Relaxed crystal structures

Au3Pb (I4/mmm), relaxed in r2SCAN:
{"group": "I4/mmm", "cell": {"a": 4.61, "c": 7.665}, "sites": [["Au", "2a", 0, 0, 0], ["Au", "4d", 0, 0.5, 0.25], ["Pb", "2b", 0, 0, 0.5]]}

Au3Ge (I4/mmm), relaxed in r2SCAN:
{"group": "I4/mmm", "cell": {"a": 4.185, "c": 8.097}, "sites": [["Au", "2a", 0, 0, 0], ["Au", "4d", 0, 0.5, 0.25], ["Ge", "2b", 0, 0, 0.5]]}

Au3Si (I4/mmm), relaxed in r2SCAN:
{"group": "I4/mmm", "cell": {"a": 4.092, "c": 8.122}, "sites": [["Au", "2a", 0, 0, 0], ["Au", "4d", 0, 0.5, 0.25], ["Si", "2b", 0, 0, 0.5]]}

Ag3Pb (I4/mmm), relaxed in r2SCAN:
{"group": "I4/mmm", "cell": {"a": 4.357, "c": 8.447}, "sites": [["Ag", "2a", 0, 0, 0], ["Ag", "4d", 0, 0.5, 0.25], ["Pb", "2b", 0, 0, 0.5]]}

Au3Pb (Pm-3m), relaxed in r2SCAN:
{"group": "Pm-3m", "cell": {"a": 4.336}, "sites": [["Pb", "1a", 0, 0, 0], ["Au", "3c", 0, 0.5, 0.5]]}

Ag3Ge (I4/mmm), relaxed in r2SCAN:
{"group": "I4/mmm", "cell": {"a": 4.128, "c": 8.186}, "sites": [["Ag", "2a", 0, 0, 0], ["Ag", "4d", 0, 0.5, 0.25], ["Ge", "2b", 0, 0, 0.5]]}
